Relaxed point defects in RuMg3O4 (I-43m)

Each is one defect in a periodic cell, named by the atoms that it adds and removes. Nearby atoms may have rearranged, and its site needn't be the most stable one. Unless it was free, the lattice is the bulk crystal's, which may come from another functional.

Ru in place of one O atom (Mg48O63Ru17, charge +2), loosely relaxed in r2SCAN:
128
Lattice="-8.4818 -8.4818 0 -8.4818 0 -8.4818 0 -8.4818 -8.4818" pbc="T T T"
Ru -15.86 -15.862 -15.862
Mg -13.776 -13.777 -15.891
Mg -11.663 -11.665 -15.896
Ru -9.574 -9.575 -15.876
Mg -13.776 -15.892 -13.776
Mg -15.891 -13.777 -13.777
O -13.805 -13.806 -13.804
Ru -11.627 -13.825 -13.823
Mg -9.548 -11.701 -13.812
Ru -13.823 -11.628 -13.823
O -11.639 -11.64 -13.812
Mg -11.699 -9.549 -13.812
O -9.547 -9.548 -13.752
Mg -7.408 -9.542 -13.799
Mg -9.541 -7.409 -13.799
O -7.419 -7.42 -13.708
Mg -9.628 -9.63 -11.823
Mg -11.664 -15.898 -11.663
Mg -9.548 -13.812 -11.7
Mg -15.897 -11.665 -11.664
O -9.484 -11.727 -11.726
Mg -7.404 -11.695 -11.693
O -7.369 -9.563 -11.724
Mg -5.243 -9.556 -11.692
Mg -13.812 -9.549 -11.7
O -11.726 -9.486 -11.726
O -5.302 -7.496 -11.655
Mg -11.694 -7.405 -11.693
O -9.562 -7.371 -11.725
Mg -7.415 -7.416 -11.68
O -7.495 -5.303 -11.655
Mg -9.554 -5.244 -11.692
Ru -13.824 -13.825 -11.628
O -11.641 -13.814 -11.638
O -13.812 -11.642 -11.639
Ru -11.645 -11.646 -11.643
Ru -9.573 -15.877 -9.573
Mg -9.628 -11.822 -9.626
O -7.369 -11.724 -9.562
Mg -5.244 -11.692 -9.554
Ru -15.875 -9.574 -9.573
Mg -11.821 -9.63 -9.628
Ru -7.255 -9.601 -9.6
O -5.131 -9.561 -9.558
O -11.723 -7.371 -9.562
O -7.39 -7.391 -9.598
Ru -9.6 -7.256 -9.601
Mg -11.691 -5.246 -9.554
O -9.559 -5.133 -9.558
Mg -11.699 -13.814 -9.547
O -9.545 -13.752 -9.546
Mg -7.408 -13.799 -9.541
Mg -13.812 -11.701 -9.547
O -11.726 -11.727 -9.483
O -13.751 -9.547 -9.546
Mg -3.141 -9.534 -9.533
Mg -13.798 -7.41 -9.541
Mg -5.274 -7.412 -9.547
O -3.239 -7.411 -9.541
Mg -7.41 -5.275 -9.547
O -5.325 -5.326 -9.468
O -7.41 -3.24 -9.541
Mg -9.533 -3.142 -9.533
Ru -9.322 -9.323 -9.328
O -5.302 -11.656 -7.494
O -11.655 -5.303 -7.494
O -3.178 -5.317 -7.492
O -5.316 -3.179 -7.492
Mg -9.539 -13.8 -7.409
O -7.418 -13.707 -7.42
Mg -11.692 -11.693 -7.405
O -9.561 -11.725 -7.373
Mg -7.416 -11.68 -7.416
O -11.724 -9.562 -7.372
O -7.392 -9.598 -7.389
Mg -13.799 -9.54 -7.409
Mg -5.274 -9.548 -7.41
O -3.24 -9.543 -7.409
O -13.707 -7.42 -7.42
Mg -11.679 -7.417 -7.416
O -9.597 -7.394 -7.389
Ru -7.391 -7.392 -7.392
O -5.247 -7.425 -7.424
Mg -3.17 -7.426 -7.424
O -1.077 -7.396 -7.393
Mg -9.546 -5.276 -7.41
Mg -5.301 -5.302 -7.41
O -7.424 -5.249 -7.424
O -9.542 -3.242 -7.409
Mg -7.425 -3.171 -7.423
O -7.394 -1.078 -7.392
Ru -9.601 -9.601 -7.257
O -7.495 -11.657 -5.301
Mg -7.411 -9.548 -5.274
O -5.324 -9.47 -5.324
O -11.656 -7.496 -5.301
O -3.18 -7.494 -5.316
Mg -9.547 -7.412 -5.274
Mg -5.301 -7.412 -5.301
O -9.469 -5.325 -5.324
Mg -7.411 -5.302 -5.301
O -5.33 -5.331 -5.33
Ru -3.144 -5.34 -5.338
O -0.987 -5.303 -5.305
O -7.493 -3.181 -5.316
O -3.161 -3.163 -5.315
Ru -5.338 -3.146 -5.338
O -5.302 -0.988 -5.305
Mg -9.553 -11.691 -5.245
Mg -11.69 -9.555 -5.245
O -7.424 -7.425 -5.249
O -9.556 -9.557 -5.132
O -7.409 -9.544 -3.239
O -5.316 -7.496 -3.178
O -9.543 -7.409 -3.239
Mg -7.423 -7.424 -3.171
O -7.494 -5.317 -3.179
O -3.163 -5.314 -3.162
O -5.313 -3.165 -3.162
O -0.979 -3.164 -3.164
O -3.163 -0.98 -3.164
Mg -9.533 -9.534 -3.142
Ru -5.34 -5.341 -3.146
Ru -3.137 -3.138 -3.138
O -7.393 -7.394 -1.08
O -1.079 -1.08 -1.08
O -5.303 -5.304 -0.988
O -3.163 -3.165 -0.98

Ru in place of one O atom (Mg48O63Ru17, charge -2), loosely relaxed in r2SCAN:
128
Lattice="-8.4818 -8.4818 0 -8.4818 0 -8.4818 0 -8.4818 -8.4818" pbc="T T T"
Ru -15.863 -15.87 -15.867
Mg -13.774 -13.776 -15.899
Mg -11.666 -11.666 -15.897
Ru -9.57 -9.574 -15.854
Mg -13.775 -15.9 -13.775
Mg -15.899 -13.777 -13.775
O -13.81 -13.811 -13.808
Ru -11.626 -13.828 -13.827
Mg -9.548 -11.699 -13.802
Ru -13.827 -11.628 -13.827
O -11.638 -11.638 -13.822
Mg -11.698 -9.549 -13.801
Mg -7.408 -9.547 -13.8
Mg -9.544 -7.41 -13.798
O -9.554 -9.555 -13.729
O -7.41 -7.412 -13.723
O -9.481 -11.76 -11.761
O -7.348 -9.567 -11.827
O -11.759 -9.482 -11.761
O -9.567 -7.346 -11.824
Mg -11.666 -15.897 -11.665
Mg -9.549 -13.801 -11.698
Mg -15.896 -11.667 -11.666
Mg -7.415 -11.663 -11.663
Mg -9.608 -9.613 -11.741
Mg -5.259 -9.557 -11.662
Mg -13.8 -9.55 -11.699
O -5.293 -7.497 -11.667
Mg -11.662 -7.415 -11.662
Mg -9.556 -5.259 -11.661
O -7.496 -5.293 -11.668
Ru -13.828 -13.829 -11.626
O -11.64 -13.822 -11.638
O -13.821 -11.642 -11.639
Ru -11.642 -11.643 -11.642
Mg -7.46 -7.461 -11.646
Ru -9.572 -15.854 -9.567
O -9.554 -13.731 -9.555
O -7.35 -11.827 -9.567
Mg -9.607 -11.741 -9.607
Mg -5.26 -11.662 -9.556
Ru -15.854 -9.571 -9.57
O -13.729 -9.555 -9.555
Mg -11.74 -9.61 -9.61
Ru -7.212 -9.644 -9.647
O -5.019 -9.553 -9.553
O -11.823 -7.35 -9.567
O -7.352 -7.346 -9.598
Ru -9.642 -7.211 -9.644
Mg -11.66 -5.26 -9.556
O -9.552 -5.018 -9.552
Mg -11.698 -13.802 -9.548
Mg -7.408 -13.801 -9.546
O -11.759 -11.762 -9.481
Mg -13.801 -11.699 -9.549
Mg -3.11 -9.525 -9.524
Mg -5.303 -7.45 -9.547
Mg -13.798 -7.409 -9.546
O -3.234 -7.394 -9.54
Mg -7.449 -5.301 -9.548
O -5.324 -5.325 -9.47
O -7.393 -3.234 -9.541
Mg -9.524 -3.11 -9.524
Ru -9.299 -9.301 -9.301
O -5.294 -11.667 -7.495
Mg -7.46 -11.648 -7.46
Mg -11.644 -7.461 -7.459
O -11.667 -5.293 -7.495
O -3.194 -5.328 -7.495
O -5.326 -3.195 -7.495
Mg -9.544 -13.802 -7.409
O -7.408 -13.725 -7.41
Mg -11.663 -11.664 -7.416
Mg -13.798 -9.545 -7.41
Mg -5.304 -9.548 -7.45
O -3.235 -9.542 -7.391
O -13.721 -7.41 -7.411
Ru -7.408 -7.411 -7.408
O -5.233 -7.426 -7.425
Mg -3.185 -7.425 -7.422
O -1.093 -7.391 -7.386
Mg -9.547 -5.303 -7.449
Mg -5.312 -5.314 -7.424
O -7.424 -5.235 -7.426
O -9.541 -3.237 -7.392
Mg -7.423 -3.188 -7.423
O -7.387 -1.098 -7.387
O -9.566 -11.828 -7.349
O -11.823 -9.567 -7.349
O -7.356 -9.6 -7.344
O -9.597 -7.351 -7.348
Ru -9.644 -9.648 -7.209
Mg -9.555 -11.662 -5.26
O -7.495 -11.67 -5.292
Mg -11.66 -9.556 -5.26
Mg -7.449 -9.549 -5.3
O -5.323 -9.472 -5.325
O -11.668 -7.495 -5.292
Mg -9.546 -7.45 -5.3
O -3.195 -7.495 -5.326
Mg -5.312 -7.425 -5.312
O -9.47 -5.325 -5.324
Mg -7.424 -5.314 -5.313
O -5.343 -5.344 -5.342
Ru -3.148 -5.34 -5.34
O -0.99 -5.297 -5.297
O -7.494 -3.197 -5.328
O -3.168 -3.17 -5.299
Ru -5.339 -3.149 -5.34
O -5.294 -0.992 -5.298
O -7.425 -7.427 -5.233
O -9.549 -9.55 -5.016
O -7.391 -9.543 -3.234
O -5.326 -7.496 -3.195
O -9.541 -7.391 -3.233
Mg -7.422 -7.422 -3.185
O -7.495 -5.327 -3.196
O -3.171 -5.298 -3.17
O -5.298 -3.173 -3.171
O -0.97 -3.157 -3.158
O -3.156 -0.97 -3.158
Mg -9.524 -9.524 -3.108
Ru -5.34 -5.341 -3.148
Ru -3.129 -3.13 -3.129
O -7.386 -7.386 -1.097
O -1.069 -1.07 -1.068
O -5.293 -5.296 -0.99
O -3.156 -3.157 -0.97

Ru in place of one O atom (Mg48O63Ru17, charge -4, atomic moments summing to 1.9 μB), loosely relaxed in r2SCAN:
128
Lattice="-8.4818 -8.4818 0 -8.4818 0 -8.4818 0 -8.4818 -8.4818" pbc="T T T"
Mg -13.85 -13.781 -15.875
Mg -11.696 -11.654 -15.902
Ru -9.777 -9.636 -15.875
Ru -7.649 -6.972 -14.386
Mg -7.459 -9.543 -13.871
Mg -13.721 -15.91 -13.824
Ru -11.567 -13.811 -13.817
O -13.623 -13.646 -13.758
O -11.657 -11.669 -13.793
Mg -9.572 -11.702 -13.783
Ru -13.79 -11.545 -13.814
Mg -11.775 -9.595 -13.777
Mg -9.844 -7.628 -13.8
O -9.708 -9.692 -13.692
Mg -15.639 -13.38 -13.518
Mg -7.392 -7.414 -11.81
Mg -7.405 -11.688 -11.682
Mg -9.517 -9.553 -11.686
O -7.407 -9.6 -11.733
O -11.638 -9.475 -11.672
Mg -5.292 -9.548 -11.702
Mg -11.695 -7.398 -11.663
O -9.595 -7.425 -11.715
Mg -9.512 -5.309 -11.728
Mg -11.65 -15.904 -11.639
Ru -13.779 -13.802 -11.604
O -11.599 -13.817 -11.613
Mg -9.533 -13.802 -11.637
O -9.459 -11.69 -11.643
O -13.802 -11.612 -11.622
Ru -11.602 -11.628 -11.615
Mg -13.771 -9.529 -11.608
O -5.242 -7.492 -11.622
Mg -15.904 -11.544 -11.541
O -7.446 -5.157 -11.524
Ru -9.628 -15.888 -9.58
O -7.412 -11.725 -9.585
Mg -5.32 -11.689 -9.552
Ru -15.849 -9.62 -9.591
O -13.46 -9.59 -9.575
O -9.548 -9.59 -9.583
Ru -7.387 -9.579 -9.597
O -5.268 -9.558 -9.576
Mg -11.552 -9.55 -9.554
O -11.679 -7.395 -9.58
Ru -9.558 -7.382 -9.589
O -7.378 -7.386 -9.597
Mg -5.334 -7.405 -9.562
O -9.559 -5.224 -9.565
Mg -7.42 -13.858 -9.485
Mg -11.645 -13.803 -9.518
O -9.529 -13.722 -9.534
O -11.595 -11.696 -9.461
Mg -9.507 -11.697 -9.525
Mg -13.753 -11.633 -9.539
Mg -3.285 -9.534 -9.522
Mg -13.718 -7.467 -9.524
O -3.328 -7.416 -9.532
Mg -11.67 -5.29 -9.543
Mg -7.433 -5.3 -9.525
O -7.424 -3.289 -9.487
Mg -9.565 -3.137 -9.508
O -5.312 -5.293 -9.447
Ru -15.424 -7.997 -7.635
O -7.404 -13.553 -7.483
O -5.32 -11.631 -7.493
O -11.615 -5.255 -7.493
O -3.207 -5.296 -7.504
O -5.278 -3.199 -7.495
O -7.798 -1.38 -7.49
Mg -11.617 -11.727 -7.393
O -9.541 -11.721 -7.406
Mg -7.437 -11.614 -7.439
Mg -13.608 -9.633 -7.425
O -11.649 -9.577 -7.401
Ru -9.546 -9.577 -7.378
O -7.388 -9.544 -7.395
Mg -5.379 -9.519 -7.421
O -3.447 -9.529 -7.395
O -1.377 -7.46 -7.449
Mg -11.565 -7.397 -7.431
O -9.559 -7.378 -7.368
Ru -7.398 -7.37 -7.398
O -5.285 -7.391 -7.432
Mg -3.302 -7.411 -7.424
O -13.447 -7.232 -7.442
Mg -9.554 -5.303 -7.44
Mg -5.291 -5.288 -7.377
O -7.448 -5.24 -7.435
O -9.594 -3.31 -7.401
Mg -7.43 -3.252 -7.419
Mg -9.465 -13.884 -7.35
Mg -9.515 -11.682 -5.285
O -7.459 -11.469 -5.265
Mg -11.607 -9.559 -5.265
Mg -7.445 -9.473 -5.289
O -5.378 -9.4 -5.283
O -3.321 -7.554 -5.269
O -11.603 -7.499 -5.284
Mg -9.541 -7.426 -5.293
Mg -5.34 -7.369 -5.279
O -5.545 -5.353 -5.344
Ru -3.077 -5.356 -5.316
O -9.429 -5.329 -5.302
Mg -7.473 -5.301 -5.292
O -0.644 -5.228 -5.276
O -7.505 -3.197 -5.301
Ru -5.32 -3.182 -5.34
O -3.115 -3.14 -5.319
O -5.137 -1.066 -5.258
O -9.541 -9.541 -5.217
O -7.455 -7.412 -5.239
O -7.413 -9.49 -3.28
O -9.54 -7.411 -3.278
O -5.31 -7.492 -3.151
Mg -7.429 -7.417 -3.192
O -7.503 -5.305 -3.175
Ru -5.34 -5.344 -3.154
O -5.32 -3.167 -3.158
O -0.981 -3.144 -3.155
O -3.172 -0.984 -3.172
Mg -9.545 -9.51 -3.1
O -3.158 -5.313 -3.123
Ru -3.14 -3.141 -3.133
O -7.489 -7.412 -1.237
O -1.354 -1.099 -1.067
O -5.292 -5.305 -1.007
O -3.23 -3.198 -0.984

Ru in place of one O atom (Mg48O63Ru17, charge +1, atomic moments summing to 0.9 μB), loosely relaxed in r2SCAN:
128
Lattice="-8.4818 -8.4818 0 -8.4818 0 -8.4818 0 -8.4818 -8.4818" pbc="T T T"
Ru -15.858 -15.861 -15.861
Mg -13.774 -13.775 -15.892
Mg -11.662 -11.663 -15.895
Ru -9.574 -9.576 -15.866
Mg -13.776 -15.893 -13.775
Mg -15.891 -13.778 -13.776
O -13.807 -13.808 -13.805
Ru -11.625 -13.826 -13.826
Mg -9.548 -11.698 -13.812
Ru -13.824 -11.627 -13.826
O -11.638 -11.64 -13.814
Mg -11.694 -9.549 -13.811
Mg -7.412 -9.544 -13.797
Mg -9.541 -7.414 -13.799
O -9.545 -9.548 -13.735
O -7.417 -7.42 -13.707
Mg -9.616 -9.625 -11.792
Mg -11.664 -15.895 -11.661
Mg -9.548 -13.812 -11.703
Mg -15.894 -11.666 -11.662
O -9.476 -11.734 -11.738
Mg -7.403 -11.694 -11.696
O -7.369 -9.568 -11.74
Mg -5.248 -9.555 -11.682
Mg -13.81 -9.55 -11.703
O -11.73 -9.476 -11.737
O -5.303 -7.499 -11.656
Mg -11.692 -7.403 -11.698
O -9.566 -7.366 -11.747
Mg -7.421 -7.422 -11.678
O -7.497 -5.303 -11.657
Mg -9.553 -5.247 -11.686
Ru -13.825 -13.827 -11.626
O -11.64 -13.813 -11.64
O -13.812 -11.642 -11.64
Ru -11.64 -11.642 -11.642
Ru -9.573 -15.87 -9.575
Mg -9.618 -11.809 -9.646
O -7.365 -11.735 -9.569
Mg -5.245 -11.683 -9.556
Ru -15.87 -9.574 -9.574
Mg -11.818 -9.627 -9.647
Ru -7.258 -9.613 -9.616
O -5.115 -9.551 -9.558
O -11.735 -7.36 -9.569
O -7.393 -7.393 -9.603
Ru -9.609 -7.255 -9.622
Mg -11.685 -5.243 -9.555
O -9.549 -5.116 -9.561
Mg -11.696 -13.81 -9.549
Mg -7.409 -13.797 -9.544
O -9.544 -13.742 -9.549
Mg -13.81 -11.7 -9.549
O -11.729 -11.731 -9.477
O -13.745 -9.545 -9.548
Mg -3.137 -9.529 -9.528
Mg -13.797 -7.409 -9.543
Mg -5.28 -7.417 -9.546
O -3.242 -7.406 -9.542
Mg -7.413 -5.28 -9.547
O -5.324 -5.326 -9.467
O -7.405 -3.243 -9.542
Mg -9.527 -3.138 -9.529
Ru -9.352 -9.321 -9.273
O -5.3 -11.657 -7.499
O -11.657 -5.3 -7.499
O -3.181 -5.32 -7.496
O -5.318 -3.182 -7.496
Mg -9.54 -13.8 -7.411
O -7.416 -13.706 -7.421
Mg -11.691 -11.694 -7.404
O -9.563 -11.746 -7.355
Mg -7.419 -11.678 -7.419
O -11.74 -9.565 -7.352
O -7.39 -9.607 -7.384
Mg -13.797 -9.542 -7.409
Mg -5.282 -9.546 -7.422
O -3.244 -9.543 -7.407
O -13.703 -7.418 -7.42
Mg -11.675 -7.42 -7.418
O -9.606 -7.39 -7.384
Ru -7.398 -7.398 -7.394
O -5.247 -7.424 -7.426
Mg -3.171 -7.427 -7.426
O -1.078 -7.394 -7.392
Mg -9.545 -5.285 -7.422
Mg -5.303 -5.305 -7.413
O -7.422 -5.248 -7.427
O -9.541 -3.246 -7.407
Mg -7.425 -3.173 -7.425
O -7.391 -1.08 -7.391
Ru -9.607 -9.615 -7.236
O -7.496 -11.661 -5.297
Mg -7.411 -9.55 -5.276
O -5.323 -9.468 -5.327
O -11.66 -7.498 -5.296
O -3.183 -7.494 -5.322
Mg -9.548 -7.416 -5.278
Mg -5.304 -7.414 -5.306
O -9.467 -5.326 -5.327
Mg -7.413 -5.307 -5.307
O -5.332 -5.333 -5.333
Ru -3.144 -5.34 -5.341
O -0.985 -5.306 -5.302
O -7.493 -3.185 -5.321
O -3.16 -3.162 -5.309
Ru -5.338 -3.146 -5.341
O -5.304 -0.987 -5.299
Mg -9.552 -11.693 -5.239
Mg -11.692 -9.554 -5.237
O -7.425 -7.428 -5.245
O -9.554 -9.56 -5.108
O -7.405 -9.544 -3.242
O -5.318 -7.496 -3.183
O -9.543 -7.406 -3.243
Mg -7.424 -7.425 -3.172
O -7.494 -5.32 -3.184
O -3.162 -5.309 -3.163
O -5.308 -3.164 -3.164
O -0.975 -3.163 -3.16
O -3.161 -0.977 -3.16
Mg -9.529 -9.53 -3.132
Ru -5.339 -5.341 -3.146
Ru -3.133 -3.134 -3.134
O -7.389 -7.39 -1.081
O -1.078 -1.078 -1.073
O -5.301 -5.301 -0.987
O -3.161 -3.161 -0.977

Ru in place of one O atom (Mg48O63Ru17, charge -1, atomic moments summing to 0.9 μB), loosely relaxed in r2SCAN:
128
Lattice="-8.4818 -8.4818 0 -8.4818 0 -8.4818 0 -8.4818 -8.4818" pbc="T T T"
Ru -15.863 -15.864 -15.862
Mg -13.772 -13.773 -15.898
Mg -11.662 -11.663 -15.896
Ru -9.571 -9.574 -15.852
Mg -13.777 -15.898 -13.776
Mg -15.896 -13.779 -13.777
O -13.809 -13.81 -13.807
Ru -11.627 -13.825 -13.827
Mg -9.547 -11.696 -13.801
Ru -13.823 -11.628 -13.827
O -11.636 -11.637 -13.817
Mg -11.694 -9.548 -13.801
Mg -7.411 -9.546 -13.79
Mg -9.544 -7.414 -13.791
O -9.549 -9.552 -13.717
O -7.415 -7.417 -13.713
O -7.355 -9.571 -11.786
O -11.749 -9.481 -11.75
O -9.57 -7.354 -11.79
Mg -11.663 -15.895 -11.666
Mg -9.547 -13.804 -11.702
O -9.479 -11.75 -11.75
Mg -15.893 -11.665 -11.667
Mg -7.408 -11.675 -11.673
Mg -9.609 -9.612 -11.734
Mg -5.254 -9.555 -11.664
Mg -13.804 -9.549 -11.702
O -5.297 -7.496 -11.664
Mg -11.674 -7.409 -11.674
Mg -7.447 -7.448 -11.656
Mg -9.554 -5.254 -11.665
O -7.494 -5.298 -11.664
Ru -13.826 -13.828 -11.627
O -11.639 -13.817 -11.639
O -13.816 -11.641 -11.64
Ru -11.642 -11.643 -11.642
Ru -9.57 -15.858 -9.571
O -9.549 -13.731 -9.556
Mg -9.614 -11.765 -9.621
O -7.347 -11.79 -9.57
Mg -5.25 -11.664 -9.556
Ru -15.858 -9.57 -9.573
O -13.732 -9.551 -9.556
Mg -11.767 -9.618 -9.622
Ru -7.222 -9.634 -9.632
O -5.037 -9.548 -9.561
O -7.369 -7.371 -9.602
O -11.792 -7.346 -9.571
Ru -9.636 -7.223 -9.635
Mg -11.665 -5.25 -9.556
O -9.546 -5.039 -9.56
Mg -11.699 -13.807 -9.548
Mg -7.405 -13.794 -9.545
O -11.755 -11.757 -9.48
Mg -13.806 -11.701 -9.548
Mg -3.112 -9.523 -9.527
Mg -13.795 -7.406 -9.546
Mg -5.294 -7.44 -9.547
O -3.235 -7.396 -9.543
Mg -7.438 -5.295 -9.547
O -5.329 -5.33 -9.47
O -7.395 -3.236 -9.543
Mg -9.522 -3.113 -9.527
Ru -9.332 -9.322 -9.247
O -5.29 -11.666 -7.497
O -11.665 -5.291 -7.496
O -3.194 -5.331 -7.495
O -5.329 -3.196 -7.495
Mg -9.544 -13.811 -7.408
O -7.407 -13.719 -7.416
Mg -11.679 -11.68 -7.41
Mg -7.447 -11.661 -7.447
O -7.338 -9.607 -7.386
Mg -13.809 -9.545 -7.407
Mg -5.287 -9.549 -7.446
O -3.235 -9.541 -7.395
O -13.717 -7.409 -7.415
Mg -11.659 -7.449 -7.447
Ru -7.408 -7.41 -7.407
O -5.24 -7.428 -7.426
Mg -3.181 -7.426 -7.422
O -1.089 -7.395 -7.388
O -9.606 -7.34 -7.383
Mg -9.548 -5.29 -7.445
Mg -5.312 -5.314 -7.421
O -7.426 -5.241 -7.426
O -9.54 -3.238 -7.394
Mg -7.424 -3.182 -7.422
O -7.392 -1.09 -7.388
O -9.568 -11.829 -7.338
O -11.827 -9.57 -7.337
Ru -9.665 -9.667 -7.236
Mg -9.552 -11.682 -5.251
O -7.492 -11.667 -5.298
Mg -11.68 -9.554 -5.25
Mg -7.433 -9.55 -5.308
O -5.322 -9.471 -5.327
O -11.666 -7.494 -5.297
O -3.19 -7.495 -5.322
Mg -9.548 -7.436 -5.307
Mg -5.309 -7.422 -5.312
O -9.469 -5.323 -5.326
Mg -7.42 -5.311 -5.311
O -5.339 -5.341 -5.341
Ru -3.147 -5.34 -5.339
O -0.988 -5.308 -5.291
O -7.493 -3.191 -5.322
O -3.166 -3.168 -5.301
Ru -5.339 -3.148 -5.339
O -5.306 -0.99 -5.29
O -7.425 -7.427 -5.24
O -9.547 -9.55 -5.061
O -7.394 -9.542 -3.242
O -5.323 -7.495 -3.192
O -9.54 -7.395 -3.241
Mg -7.422 -7.423 -3.182
O -7.494 -5.323 -3.192
O -3.167 -5.299 -3.168
O -5.298 -3.168 -3.169
O -0.969 -3.154 -3.163
O -3.152 -0.97 -3.163
Mg -9.521 -9.522 -3.125
Ru -5.338 -5.339 -3.148
Ru -3.128 -3.13 -3.133
O -7.386 -7.386 -1.089
O -1.068 -1.068 -1.068
O -5.295 -5.295 -0.992
O -3.153 -3.155 -0.973
